Relaxed point defects in Cu2CdSnSeS3 (Cm)

Each is one defect in a periodic cell, named by the atoms that it adds and removes. Nearby atoms may have rearranged, and its site needn't be the most stable one. Unless it was free, the lattice is the bulk crystal's, which may come from another functional.

One interstitial Fe atom (Cd6Cu12FeS18Se6Sn6, atomic moments summing to 2.2 μB), loosely relaxed in r2SCAN:
49
Lattice="3.9577 -7.9866 -5.5176 4.0259 -7.9866 5.5165 -7.9836 -7.9866 0.0011" pbc="T T T"
S -2.06 -13.898 -4.373
S 1.899 -10.113 -4.312
Cd -1.978 -15.979 -2.876
Sn -2.038 -11.98 -2.858
Cd 2.037 -12.218 -2.803
Sn 1.974 -8.024 -2.646
S 0.06 -15.966 -1.377
Se 0.003 -19.947 -1.319
S -3.924 -11.991 -1.302
S 4.051 -11.969 -1.335
Se -0.048 -11.937 -1.274
Se -4.101 -7.979 -1.309
S -0.004 -7.992 -1.269
Se -0.065 -4.006 -1.259
Se 3.976 -15.972 -1.191
Se -3.992 -15.978 -1.145
Cu 0.062 -17.837 -0.08
Cu 0.082 -14.083 -0.104
Cu -4.048 -10.074 -0.059
Cu -4.063 -5.884 -0.068
Cu -0.041 -21.978 0.04
Cu 3.985 -18.119 0.018
Cu 4.021 -13.843 0.002
Cu 4.027 -10.137 0.048
Cu -0.013 -9.869 0.041
Cu -0.01 -6.117 0.026
Cu -3.959 -13.847 0.056
Cu -0.068 -1.968 0.097
Fe 5.999 -15.917 0.365
S -1.909 -14.001 1.028
S -2.066 -6.081 1.041
S 1.984 -18.05 1.137
S -1.928 -17.905 1.054
S 2.002 -13.905 1.13
S -6.014 -10.071 1.143
S 1.993 -10.082 1.137
S -2.06 -9.934 1.057
S 1.986 -5.916 1.138
S 5.965 -13.805 1.17
Cd -1.91 -11.988 2.533
Cd 2.018 -15.979 2.642
Sn -2.132 -15.929 2.595
Sn -1.999 -8.016 2.579
Cd 2.079 -8.005 2.598
Cd -1.912 -19.744 2.744
Sn 1.976 -11.999 2.665
Sn 2.006 -3.997 2.663
S 0.05 -11.973 4.16
S 3.893 -8 4.436

One interstitial Fe atom (Cd6Cu12FeS18Se6Sn6, charge +1, atomic moments summing to 2.9 μB), loosely relaxed in r2SCAN:
49
Lattice="3.9577 -7.9866 -5.5176 4.0259 -7.9866 5.5165 -7.9836 -7.9866 0.0011" pbc="T T T"
S -2.06 -13.897 -4.398
S 1.969 -9.916 -4.408
Cd -1.972 -15.958 -2.906
Sn -2.021 -11.998 -2.856
Cd 2.025 -11.97 -2.895
Sn 1.95 -8.02 -2.862
Cd -5.873 -12.133 -2.847
S 0.013 -15.974 -1.315
Se -4.032 -15.884 -1.279
Se -0.037 -11.976 -1.261
S -3.907 -11.946 -1.309
S 4.01 -11.94 -1.311
S 0.042 -7.999 -1.337
Se -0.11 -20.036 -1.241
Se 3.898 -15.949 -1.218
Se -4.009 -7.973 -1.234
Se 0.002 -4.069 -1.185
Cu 0.422 -17.932 -0.356
Cu 3.866 -10.012 -0.111
Cu -0.014 -1.901 -0.092
Cu -0.021 -22.167 0.036
Cu 4.023 -18.096 -0.023
Cu -0.013 -14.094 -0.013
Cu -3.993 -13.814 0.01
Cu 3.969 -13.821 -0.009
Cu -4.007 -10.087 0.002
Cu -0.102 -9.88 -0.03
Cu -4.009 -5.896 0.016
Cu -0.015 -6.253 0.1
S 5.945 -14.104 1.114
S -2.006 -14.006 1.117
S 1.962 -13.94 1.11
S -6.013 -10.008 1.111
S 1.91 -9.872 1.092
S 1.974 -5.805 1.112
S 2.041 -18.055 1.153
S -2.044 -9.902 1.162
S -2.023 -6.071 1.157
S -2.322 -17.934 1.347
Cd 2.069 -15.989 2.63
Sn -1.919 -15.895 2.643
Fe 3.601 -10.206 2.604
Cd 1.934 -7.783 2.635
Sn 1.896 -12.107 2.691
Cd -1.976 -11.964 2.663
Sn -2.025 -7.982 2.677
Sn 1.949 -3.906 2.661
S -3.913 -15.999 4.105
S 0.031 -12.005 4.232

One interstitial Fe atom (Cd6Cu12FeS18Se6Sn6, charge +3, atomic moments summing to 4.6 μB), loosely relaxed in r2SCAN:
49
Lattice="3.9577 -7.9866 -5.5176 4.0259 -7.9866 5.5165 -7.9836 -7.9866 0.0011" pbc="T T T"
S -2.077 -13.92 -4.37
S 1.955 -9.926 -4.414
Cd -2.004 -15.982 -2.877
Cd -5.793 -12.192 -2.898
Cd 2.007 -11.98 -2.894
Sn 1.963 -8.046 -2.85
Sn -2.026 -12.002 -2.843
Se -0.097 -3.971 -1.367
S 0.008 -15.987 -1.334
S 3.993 -11.974 -1.308
S -3.918 -11.942 -1.294
S 0.067 -7.977 -1.314
Se -0.122 -20.041 -1.249
Se 3.86 -15.976 -1.221
Se -0.033 -11.97 -1.246
Se -4.001 -7.964 -1.194
Se 3.924 -7.965 -1.229
Cu 0.382 -17.932 -0.329
Cu -0.031 -22.136 0.024
Cu 3.989 -18.088 0.012
Cu -0.004 -14.098 -0.05
Cu 3.963 -13.86 -0.029
Cu -4.003 -13.835 -0.027
Cu -3.978 -10.076 0.013
Cu 3.906 -10.08 -0.038
Cu -0.012 -9.857 -0.022
Cu -4.032 -5.875 0.038
Cu -0.005 -1.883 -0.043
Cu -0.035 -6.171 0.055
S 5.937 -14.151 1.097
S -2.012 -13.987 1.069
S 1.965 -13.984 1.085
S -6.006 -10.024 1.102
S -1.994 -9.889 1.143
S -2.03 -6.049 1.126
S 1.956 -5.784 1.068
S 2.012 -18.063 1.168
S -2.206 -17.918 1.307
S 1.99 -10.069 1.281
Sn -1.827 -15.801 2.638
Cd -2.02 -11.944 2.631
Cd 1.816 -7.725 2.611
Cd 2.084 -16.016 2.657
Sn 1.74 -12.198 2.674
Fe 3.898 -9.946 2.681
Sn -2.042 -7.97 2.653
Sn 1.929 -3.914 2.665
S -3.943 -16.018 4.06
S -0.045 -11.985 4.262

One interstitial Co atom (Cd6CoCu12S18Se6Sn6, charge +3, atomic moments summing to 3.7 μB), loosely relaxed in r2SCAN:
49
Lattice="3.9577 -7.9866 -5.5176 4.0259 -7.9866 5.5165 -7.9836 -7.9866 0.0011" pbc="T T T"
S -2.079 -13.917 -4.37
S 1.944 -9.932 -4.427
Cd -1.996 -15.99 -2.886
Cd -5.838 -12.151 -2.908
Cd 2.02 -11.971 -2.897
Sn 1.964 -8.044 -2.868
Sn -2.023 -12.002 -2.84
Se -0.111 -3.977 -1.375
S -0.007 -16.001 -1.316
S -3.931 -11.952 -1.304
Se -0.033 -11.962 -1.254
S 4.005 -11.978 -1.305
S 0.071 -7.981 -1.321
Se -0.12 -19.984 -1.243
Se 3.879 -15.974 -1.231
Se -3.968 -7.96 -1.193
Se 3.932 -7.976 -1.232
Cu -0.014 -14.087 -0.071
Cu -0.012 -1.886 -0.068
Cu -0.018 -22.092 -0.019
Cu 3.955 -18.084 0.004
Cu 0.022 -17.893 -0.036
Cu 3.955 -13.864 -0.013
Cu -4.003 -13.843 -0.026
Cu -3.994 -10.08 0.005
Cu 3.972 -10.095 -0.009
Cu -0.039 -9.863 -0.035
Cu -0.044 -6.179 0.049
Cu -4.025 -5.871 0.041
S 1.958 -18.081 1.148
S 5.958 -14.134 1.084
S -2.008 -13.965 1.079
S 1.95 -13.985 1.099
S -6.023 -10.04 1.101
S -2.006 -9.884 1.143
S 1.954 -5.827 1.078
S -2.068 -17.862 1.246
S 2.017 -10.115 1.248
S -2.032 -6.062 1.155
Cd 2.105 -16.038 2.639
Sn -1.821 -15.794 2.64
Cd -2.016 -11.931 2.645
Co 3.979 -9.928 2.635
Cd 1.871 -7.816 2.593
Sn 1.795 -12.163 2.674
Sn -2.063 -7.98 2.676
Sn 1.945 -3.946 2.655
S -3.886 -16.011 4.042
S -0.027 -11.989 4.25

One interstitial Co atom (Cd6CoCu12S18Se6Sn6, charge +1, atomic moments summing to 2 μB), loosely relaxed in r2SCAN:
49
Lattice="3.9577 -7.9866 -5.5176 4.0259 -7.9866 5.5165 -7.9836 -7.9866 0.0011" pbc="T T T"
S -2.035 -13.903 -4.39
S 1.95 -9.926 -4.392
Cd -1.94 -15.958 -2.884
Cd -5.837 -12.123 -2.871
Sn -2.013 -11.992 -2.851
Cd 2.049 -11.978 -2.872
Sn 1.972 -8.023 -2.852
S 0.021 -15.986 -1.27
Se -4.018 -15.912 -1.261
S -3.892 -11.958 -1.293
S 4.05 -11.962 -1.305
S 0.061 -7.976 -1.326
Se -0.066 -20.004 -1.23
Se 3.909 -15.956 -1.209
Se -0.029 -11.973 -1.248
Se -3.973 -7.97 -1.212
Se 0.017 -4.033 -1.248
Cu 3.969 -10.039 -0.078
Cu 0.005 -22.14 0.003
Cu 3.966 -18.081 0.026
Cu -0.007 -17.902 -0.013
Cu 0.005 -14.089 0.008
Cu -3.963 -13.831 0.02
Cu 3.992 -13.836 0.014
Cu -3.988 -10.093 0.02
Cu -0.096 -9.861 -0.038
Cu -3.975 -5.872 0.026
Cu -0.007 -1.92 0.004
Cu 0.002 -6.208 0.101
S 5.986 -14.115 1.111
S 1.988 -13.9 1.133
S -5.99 -10.032 1.145
S 1.934 -10.016 1.082
S 2 -5.842 1.123
S 1.957 -18.055 1.155
S -1.989 -14.013 1.155
S -2.024 -9.905 1.182
S -2.004 -6.076 1.181
S -2.097 -17.904 1.255
Co 3.66 -10.065 2.481
Cd 2.093 -15.979 2.622
Cd 1.944 -7.84 2.638
Sn -1.882 -15.895 2.686
Sn 1.943 -12.056 2.716
Cd -1.931 -11.96 2.688
Sn -5.988 -11.932 2.679
Sn -2.033 -7.993 2.711
S -3.886 -16.058 4.11
S 0.073 -11.972 4.254

One interstitial Co atom (Cd6CoCu12S18Se6Sn6, charge -1, atomic moments summing to 1.9 μB), relaxed in r2SCAN:
49
Lattice="3.9577 -7.9866 -5.5176 4.0259 -7.9866 5.5165 -7.9836 -7.9866 0.0011" pbc="T T T"
S -2.073 -13.891 -4.376
S 1.854 -10.191 -4.387
Cd -2.051 -15.957 -2.855
Sn -2.028 -11.946 -2.882
Cd 2.04 -12.156 -2.8
Sn 1.995 -8.021 -2.588
S 0.045 -15.981 -1.394
Se 3.953 -15.94 -1.373
Se -4.142 -7.963 -1.365
Se 0.023 -20.01 -1.308
S 4.065 -11.97 -1.335
S -3.928 -11.934 -1.342
Se -0.048 -11.921 -1.27
Se -0.031 -4.016 -1.262
S 0.016 -7.978 -1.201
Se -3.987 -15.94 -1.052
Cu 4 -18.007 -0.082
Cu 0.107 -17.879 -0.114
Cu 0.107 -14.095 -0.118
Cu -4.052 -10.017 -0.075
Cu -4.079 -5.905 -0.098
Cu 3.962 -13.873 -0.039
Cu -3.911 -13.749 0.046
Cu -0.097 -22.032 0.128
Cu 4.085 -10.15 0.079
Cu 0.002 -9.875 0.067
Cu -0.018 -6.076 0.068
Cu -0.062 -2 0.133
Co 6.03 -16.032 0.55
S -1.854 -17.934 1.027
S -1.86 -13.966 0.983
S 2.025 -18.013 1.112
S 2.008 -13.934 1.129
S 2.028 -10.11 1.133
S -2.059 -9.94 1.079
S -2.079 -6.081 1.08
S 2.017 -5.867 1.122
S 5.877 -13.87 1.174
S -6.004 -10.048 1.159
Cd -1.889 -12.031 2.544
Sn -2.274 -15.928 2.555
Sn -2.033 -8.022 2.569
Cd 2.146 -7.985 2.563
Cd -1.915 -19.794 2.667
Cd 2.05 -15.987 2.691
Sn -5.957 -11.968 2.681
Sn 1.997 -12.02 2.669
S 0.067 -11.966 4.155
S 3.734 -8.026 4.536

One interstitial Co atom (Cd6CoCu12S18Se6Sn6, charge -3), loosely relaxed in r2SCAN:
49
Lattice="3.9577 -7.9866 -5.5176 4.0259 -7.9866 5.5165 -7.9836 -7.9866 0.0011" pbc="T T T"
S 2.051 -9.983 -4.533
S -2.034 -13.905 -4.323
Sn 1.892 -7.972 -3.1
Cd -1.86 -16.041 -2.946
Sn 1.954 -16 -2.755
Sn -2.026 -11.982 -2.815
Cd 2.075 -11.815 -2.761
Se -3.917 -15.884 -1.355
S -3.933 -11.951 -1.291
S 4.056 -11.845 -1.251
Se -0.098 -19.822 -1.18
S 0.033 -15.95 -1.241
Se -0.063 -12.002 -1.19
Se -4.008 -7.996 -1.237
Se 0.004 -4.122 -1.222
Se 3.926 -15.98 -1.136
S -0.532 -8.04 -0.958
Co 1.647 -7.985 -0.703
Cu 0.119 -21.968 -0.107
Cu 0.119 -1.997 -0.095
Cu 4.026 -18.179 -0.02
Cu -3.94 -13.82 0.003
Cu 4.009 -13.742 -0.02
Cu -3.963 -10.103 0.049
Cu 4.066 -9.969 -0.019
Cu -0.009 -17.795 0.12
Cu 0.015 -14.089 0.116
Cu -0.126 -9.985 0.093
Cu -0.12 -6.1 0.1
Cu -3.958 -5.975 0.113
S 1.951 -9.558 0.809
S 1.987 -6.436 0.833
S 6.065 -13.975 0.952
S 2.032 -18.056 1.176
S -2.012 -17.898 1.243
S -1.999 -14.014 1.235
S 2.031 -13.882 1.151
S -5.958 -10.058 1.152
S -2.082 -10.012 1.348
S -2.059 -6.003 1.371
Cd 2.062 -15.918 2.539
Sn 1.99 -4.227 2.55
Sn 2.003 -11.732 2.591
Sn -1.99 -15.961 2.727
Cd 6.041 -12.091 2.659
Cd 2.077 -8.019 2.813
Cd -1.908 -12.047 2.904
S -3.855 -15.963 4.286
S 0.141 -12.121 4.316

One interstitial Co atom (Cd6CoCu12S18Se6Sn6, charge -2, atomic moments summing to 1 μB), loosely relaxed in r2SCAN:
49
Lattice="3.9577 -7.9866 -5.5176 4.0259 -7.9866 5.5165 -7.9836 -7.9866 0.0011" pbc="T T T"
S 2.018 -9.963 -4.455
S -2.034 -13.902 -4.31
Sn 1.94 -7.984 -3.019
Cd -1.857 -16.022 -2.935
Sn -2.031 -11.983 -2.81
Cd 2.068 -11.895 -2.768
Sn 1.956 -15.994 -2.744
Se -3.907 -15.89 -1.322
S -3.933 -11.944 -1.285
S -0.422 -8.017 -1.263
Se -0.076 -19.874 -1.175
Se 3.948 -15.984 -1.16
S 0.035 -15.945 -1.237
Se -0.061 -11.96 -1.196
S 4.043 -11.892 -1.239
Se -4.033 -7.997 -1.229
Se 0 -4.102 -1.172
Co 1.604 -7.988 -0.596
Cu 4.111 -9.996 -0.056
Cu 0.076 -22 -0.041
Cu 4.036 -18.157 -0.009
Cu -3.882 -13.81 -0.006
Cu 4.03 -13.788 -0.016
Cu -0.119 -9.87 0.045
Cu 0.082 -1.972 -0.038
Cu -0.004 -17.815 0.086
Cu 0.02 -14.057 0.085
Cu -3.959 -10.101 0.056
Cu -0.117 -6.168 0.058
Cu -3.964 -5.966 0.115
S 2 -9.649 0.849
S 2.021 -6.343 0.873
S 2.021 -18.099 1.142
S 6.035 -14.002 1.054
S 2.034 -13.873 1.121
S -1.99 -17.899 1.239
S -1.973 -14.022 1.236
S -5.956 -10.032 1.155
S -2.043 -9.958 1.299
S -2.033 -6.05 1.319
Cd 1.86 -15.945 2.422
Sn 1.98 -11.79 2.632
Sn 1.983 -4.167 2.568
Sn -2.01 -15.967 2.733
Cd 6.027 -12.042 2.702
Cd 2.096 -8.015 2.793
Cd -1.918 -12.016 2.859
S -3.871 -15.968 4.299
S 0.092 -12.101 4.337

One interstitial Co atom (Cd6CoCu12S18Se6Sn6, atomic moments summing to 1.1 μB), loosely relaxed in r2SCAN:
49
Lattice="3.9577 -7.9866 -5.5176 4.0259 -7.9866 5.5165 -7.9836 -7.9866 0.0011" pbc="T T T"
S 1.839 -10.074 -4.501
S -2.068 -13.896 -4.364
Cd -2.013 -15.982 -2.866
Cd 2.017 -12.064 -2.897
Sn -2.039 -11.972 -2.85
Sn 2.065 -8.016 -2.677
S 0.047 -15.959 -1.366
S 4.001 -11.904 -1.359
Se -0.02 -19.915 -1.31
S -3.925 -11.979 -1.283
Se -0.044 -11.941 -1.268
Se -4.049 -7.986 -1.282
S 0.066 -7.996 -1.3
Se -0.038 -4.045 -1.283
Se 3.933 -15.952 -1.236
Se -3.964 -15.967 -1.065
Cu 3.873 -18.142 -0.081
Cu 0.013 -14.081 -0.07
Cu 3.89 -13.781 -0.072
Cu -0.046 -21.966 0.007
Cu 0 -17.817 -0.039
Cu -4.027 -10.07 -0.021
Cu -0.001 -9.862 0.036
Cu 0.001 -6.14 0.031
Cu -4.041 -5.909 -0.02
Cu -0.055 -1.983 0.015
Cu -3.973 -13.82 0.092
Cu 4.012 -10.137 0.104
Co 6.3 -15.956 0.466
S 5.882 -13.869 1.022
S 1.951 -18.043 1.135
S -1.962 -17.923 1.133
S -1.952 -14.052 1.109
S 1.957 -13.906 1.128
S -6.02 -10.066 1.137
S -2.032 -9.902 1.096
S -2.037 -6.085 1.087
S 1.979 -10.076 1.174
S 1.982 -5.916 1.168
Cd 2.081 -15.974 2.637
Cd -1.931 -11.982 2.553
Sn -2 -7.994 2.625
Cd -1.882 -19.927 2.681
Sn -2.055 -15.975 2.656
Sn 1.971 -12.01 2.675
Cd 2.079 -7.999 2.651
Sn 1.977 -3.984 2.671
S 0.034 -12.03 4.156
S 4.007 -7.982 4.348

One interstitial Co atom (Cd6CoCu12S18Se6Sn6, charge +2, atomic moments summing to 2.8 μB), loosely relaxed in r2SCAN:
49
Lattice="3.9577 -7.9866 -5.5176 4.0259 -7.9866 5.5165 -7.9836 -7.9866 0.0011" pbc="T T T"
S -2.074 -13.919 -4.37
S 1.932 -9.92 -4.418
Cd -1.995 -15.984 -2.885
Cd -5.814 -12.15 -2.92
Cd 2.019 -11.967 -2.891
Sn 1.957 -8.029 -2.864
Sn -2.023 -11.999 -2.844
Se -0.088 -3.954 -1.393
Se -0.109 -20.001 -1.255
S -0.006 -16.006 -1.314
S -3.921 -11.956 -1.305
S 4.011 -11.993 -1.312
S 0.061 -7.961 -1.329
Se 3.873 -15.988 -1.231
Se -0.032 -11.957 -1.249
Se -3.979 -7.971 -1.198
Se 3.925 -7.97 -1.241
Cu -0.013 -14.104 -0.061
Cu 3.973 -10.092 -0.072
Cu -0.025 -22.102 0
Cu 3.948 -18.101 0.013
Cu -0.006 -17.909 -0.04
Cu 3.954 -13.882 -0.018
Cu -3.996 -13.844 -0.024
Cu -3.987 -10.098 0.019
Cu -0.016 -9.839 -0.036
Cu -4.023 -5.88 0.037
Cu -0.019 -1.879 -0.01
Cu -0.035 -6.183 0.079
S 1.943 -18.079 1.144
S 5.949 -14.133 1.085
S -2.006 -13.964 1.085
S 1.951 -13.985 1.094
S -6.015 -10.042 1.11
S -1.998 -9.88 1.137
S -2.033 -6.051 1.149
S 1.964 -5.822 1.077
S -2.085 -17.873 1.243
S 2.023 -10.097 1.244
Cd 2.089 -16.033 2.638
Sn -1.82 -15.795 2.645
Cd -1.999 -11.925 2.643
Co 3.959 -9.924 2.632
Cd 1.864 -7.799 2.603
Sn 1.797 -12.16 2.664
Sn -2.06 -7.978 2.67
Sn 1.944 -3.945 2.658
S -3.9 -16.018 4.046
S -0.015 -11.996 4.249
